Relaxed surfaces of LaBiO3 (C2/c)

Miller indices refer to the conventional cell with roughly a = 10.8 Å, b = 6.5 Å, c = 11.1 Å, beta = 108.3°. A slab's termination, or an adsorbate's site, needn't be the most stable one. Unless it was free, the lattice is the bulk crystal's, which may come from another functional.

A (011) slab (16 Bi, 16 La and 48 O atoms), relaxed in r2SCAN+rVV10 with the first 32 atoms held:
80
Lattice="10.86 0 0 3.4779 12.4685 0 0 0 26.9783" pbc="T T F"
O 11.168 9.275 11.469
O 9.614 2.167 11.754
Bi 11.615 11.294 11.873
O 3.999 2.706 12.02
O 8.393 7.62 11.994
La 4.454 0.351 12.106
La 6.193 6.586 12.106
O 3.993 5.552 12.218
O 8.386 10.465 12.192
Bi 0.771 1.877 12.339
O 13.632 11.004 12.458
O 1.217 3.896 12.743
O 6.654 0.728 13.075
O 6.463 4.381 13.099
Bi 2.51 7.495 13.353
La 8.038 2.641 13.468
La 9.777 8.849 13.511
Bi 4.446 3.995 13.625
O 11.353 7.11 13.88
O 11.162 10.762 13.903
O 5.738 7.594 14.235
O 4.184 0.486 14.52
Bi 6.185 9.613 14.64
O 9.429 1.025 14.787
O 2.963 5.939 14.76
La 11.623 4.905 14.872
La 13.362 11.139 14.872
O 9.423 3.871 14.985
O 2.956 8.784 14.958
Bi 6.201 0.196 15.105
O 8.202 9.323 15.225
O 6.647 2.215 15.51
Bi 13.396 11.204 7.887
O 11.253 10.54 8.127
La 6.735 0.126 8.44
O 7.15 2.335 8.627
O 4.629 11.673 8.778
O 9.168 0.393 8.871
Bi 2.498 0.735 9.267
O 10.787 4.554 9.38
La 11.675 8.405 9.378
O 2.77 9.777 9.404
La 9.437 2.767 9.488
O 4.612 4.422 9.486
O 9.581 7.456 9.541
O 4.881 0.21 9.71
O 1.253 2.23 10.283
Bi 6.111 3.29 10.288
O 7.88 4.516 10.503
Bi 8.07 9.133 10.549
La 2.537 4.507 10.605
O 12.252 6.559 10.664
La 4.42 10.415 10.848
Bi 10.053 5.868 10.85
O 5.975 8.69 10.985
O 5.797 12.32 11.177
O 4.636 11.638 15.801
O 0.981 2.801 15.994
La 2.536 1.075 16.13
Bi 7.763 5.622 16.128
O 5.564 4.931 16.314
Bi 9.746 2.357 16.43
La 4.419 6.983 16.373
O 9.936 6.975 16.475
Bi 11.705 8.201 16.69
O 5.702 9.261 16.695
O 12.935 11.28 17.269
O 8.235 4.034 17.437
O 2.344 7.069 17.492
La 8.379 8.723 17.49
O 4.186 1.713 17.575
La 6.141 3.085 17.601
O 7.028 6.936 17.599
Bi 4.458 10.755 17.711
O 8.648 11.097 18.108
O 5.804 12.285 18.2
O 10.666 9.156 18.352
La 11.081 11.364 18.539
O 6.562 0.95 18.852
Bi 4.42 0.286 19.091

A (31-3) slab (16 Bi, 16 La and 48 O atoms), relaxed in r2SCAN+rVV10 with the first 31 atoms held:
80
Lattice="11.1263 0 0 -3.6027 12.4525 0 0 0 27.0414" pbc="T T F"
O -0.434 2.082 11.638
Bi -1.192 4.668 11.565
O 2.329 7.699 11.682
O 6.648 5.486 11.87
La 5.739 3.27 12.008
La 3.937 9.496 12.008
O 4.829 1.053 12.145
O 5.545 11.293 12.333
Bi 1.543 1.872 12.45
O 0.785 4.458 12.377
Bi 0.777 8.398 12.946
O 0.088 11.003 12.905
O 5.29 7.934 13.228
La 9.443 0.968 13.349
O 7.61 2.48 13.347
O -1.608 5.695 13.372
La 7.685 7.207 13.37
O 0.712 0.24 13.492
O 2.311 9.623 13.814
Bi 1.622 12.229 13.773
O 5.217 3.717 14.342
Bi 4.459 6.302 14.269
O 7.98 9.334 14.386
O 1.172 7.121 14.574
La 0.263 4.905 14.711
La -1.538 11.131 14.711
O -0.646 2.688 14.849
O 3.672 0.475 15.037
O 6.435 6.093 15.081
Bi 7.193 3.507 15.154
O 9.341 0.186 15.609
O 5.473 3.74 8.034
O 9.291 2.664 8.079
La 7.623 3.904 8.626
Bi 3.842 2.752 8.731
O 7.795 6.299 8.992
O 4.841 0.977 9.127
La -0.154 1.897 9.261
Bi 7.172 0.361 9.503
O 0.631 4.035 9.58
La -1.566 7.955 9.606
O 5.871 12.409 9.695
O -0.72 9.894 9.783
O 5.495 9.28 10.203
Bi 6.239 6.946 10.276
O 7.262 2.294 10.405
O 1.928 0.9 10.645
O 3.834 3.882 10.564
La 1.938 5.438 10.608
La 0.225 11.831 10.575
Bi 6.8 10.843 10.731
O -0.339 6.5 10.823
O 2.768 11.401 10.867
O 7.826 8.047 11.187
La 3.846 2.604 15.983
La 2.092 8.772 16.045
O -0.328 9.205 15.993
Bi 6.74 9.804 15.97
O 6.352 1.869 16.183
O 4.127 7.286 16.195
Bi -0.082 1.229 16.326
O 1.888 4.191 16.399
O -1.37 5.88 16.522
O -3.07 11.298 16.573
La 7.709 0.421 17.203
O 7.533 8.2 17.15
La 6.09 6.376 17.281
Bi -1.083 7.815 17.35
O 2.323 11.233 17.379
O 4.824 4.263 17.458
O 1.126 7.226 17.579
O 9.567 1.909 17.74
O 4.027 1.595 18.121
La 9.509 4.16 18.121
Bi 2.024 5.389 18.134
O 7.244 4.466 18.673
Bi 1.229 12.278 18.831
O 0.321 4.671 19.022
Bi 5.543 3.225 19.125
O 6.471 1.151 19.182

A (31-3) slab (24 Bi, 24 La and 72 O atoms), relaxed in r2SCAN+rVV10 with the first 31 atoms held:
120
Lattice="11.1263 0 0 -3.6027 12.4525 0 0 0 32.4489" pbc="T T F"
O 5.217 3.717 14.342
Bi 4.459 6.302 14.269
O 7.98 9.334 14.386
O 1.172 7.121 14.574
La 0.263 4.905 14.711
La -1.538 11.131 14.711
O -0.646 2.688 14.849
O 3.672 0.475 15.037
O 6.435 6.093 15.081
Bi 7.193 3.507 15.154
O 9.341 0.186 15.609
Bi 6.428 10.033 15.649
O -0.185 9.569 15.931
La 3.967 2.603 16.053
O 2.135 4.115 16.05
O 4.042 7.33 16.076
La 2.21 8.842 16.074
O 6.363 1.875 16.195
Bi -0.251 1.411 16.477
O -3.164 11.258 16.518
O -0.258 5.352 17.046
Bi -1.016 7.937 16.973
O 2.505 10.969 17.089
O 6.823 8.756 17.278
La 7.715 0.313 17.415
La 5.914 6.54 17.415
O 5.005 4.323 17.553
O 9.323 2.11 17.741
O 0.96 7.727 17.784
Bi 1.718 5.142 17.857
O 3.866 1.821 18.313
O 5.699 3.828 8.134
O 9.302 2.499 8.254
Bi 4.027 2.819 8.692
La 7.81 3.981 8.797
O 7.942 6.419 8.953
O 5.023 1.128 9.341
La -0.103 1.922 9.509
La -1.471 8.072 9.625
Bi 7.396 0.413 9.74
O 0.569 4.143 9.726
O -0.68 10.06 9.693
Bi 6.339 7.025 10.206
O 5.54 9.555 10.331
O 9.531 0.166 10.549
O 3.882 3.928 10.495
O 7.435 2.338 10.562
La 2.104 5.565 10.642
La 0.225 11.927 10.622
O 1.911 0.94 10.652
O -0.151 6.696 10.82
O 7.871 8.171 11.176
Bi 6.96 10.796 11.19
O 2.831 11.686 11.224
Bi -0.92 4.753 11.508
O 6.704 5.496 11.63
O 2.467 7.702 11.708
O -0.316 2.416 11.845
La 5.737 3.194 11.953
La 3.978 9.605 12.099
O 4.434 1.277 12.375
Bi 1.726 1.903 12.512
O 1.016 4.75 12.473
Bi 0.838 8.351 12.903
O 0.118 11.034 12.877
O 5.759 11.019 12.916
La 9.464 1.007 13.206
O 5.318 7.886 13.212
La 7.72 7.171 13.351
O 0.775 0.295 13.483
O 7.543 2.381 13.466
O -1.592 5.683 13.455
Bi 1.618 12.308 13.7
O 2.342 9.606 13.873
Bi 0.988 11.631 18.332
La 9.586 4.182 18.653
O 7.882 5.796 18.709
O -1.438 9.037 18.734
La 7.809 10.453 18.758
O 5.362 11.209 18.829
Bi 5.384 3.07 19.167
O 0.844 3.685 19.161
O 6.052 0.473 19.266
O 0.523 0.297 19.534
Bi 4.416 9.633 19.751
O 1.769 10.307 19.83
O 5.468 6.516 19.898
La 2.277 1.852 20.094
La 0.397 8.366 20.128
O 3.802 3.73 20.435
O 6.504 9.119 20.432
Bi 7.46 6.905 20.462
O 9.571 3.451 20.914
O -0.671 6.281 20.9
Bi 10.454 0.637 21.195
O -0.179 12.365 21.194
La 3.862 5.915 21.416
La 2.311 12.094 21.468
O 4.286 10.6 21.628
Bi 0.169 4.402 21.715
O 2.152 7.62 21.671
O -1.203 9.233 21.744
O 0.707 2.023 21.918
O 7.741 11.439 22.194
O 7.23 5.515 22.326
O 6.216 1.92 22.41
La 6.319 9.615 22.668
Bi -0.98 11.081 22.66
La 8.18 3.444 22.842
O 4.986 7.517 22.842
O 1.252 10.524 22.903
La -1.382 7.164 23.142
O 4.536 4.732 23.301
O -1.094 4.755 23.407
Bi 2.176 8.712 23.486
O 7.625 8.021 23.738
Bi 5.043 2.811 23.939
Bi 6.184 6.285 24.037
O 0.444 7.888 24.156
O 6.764 3.632 24.673
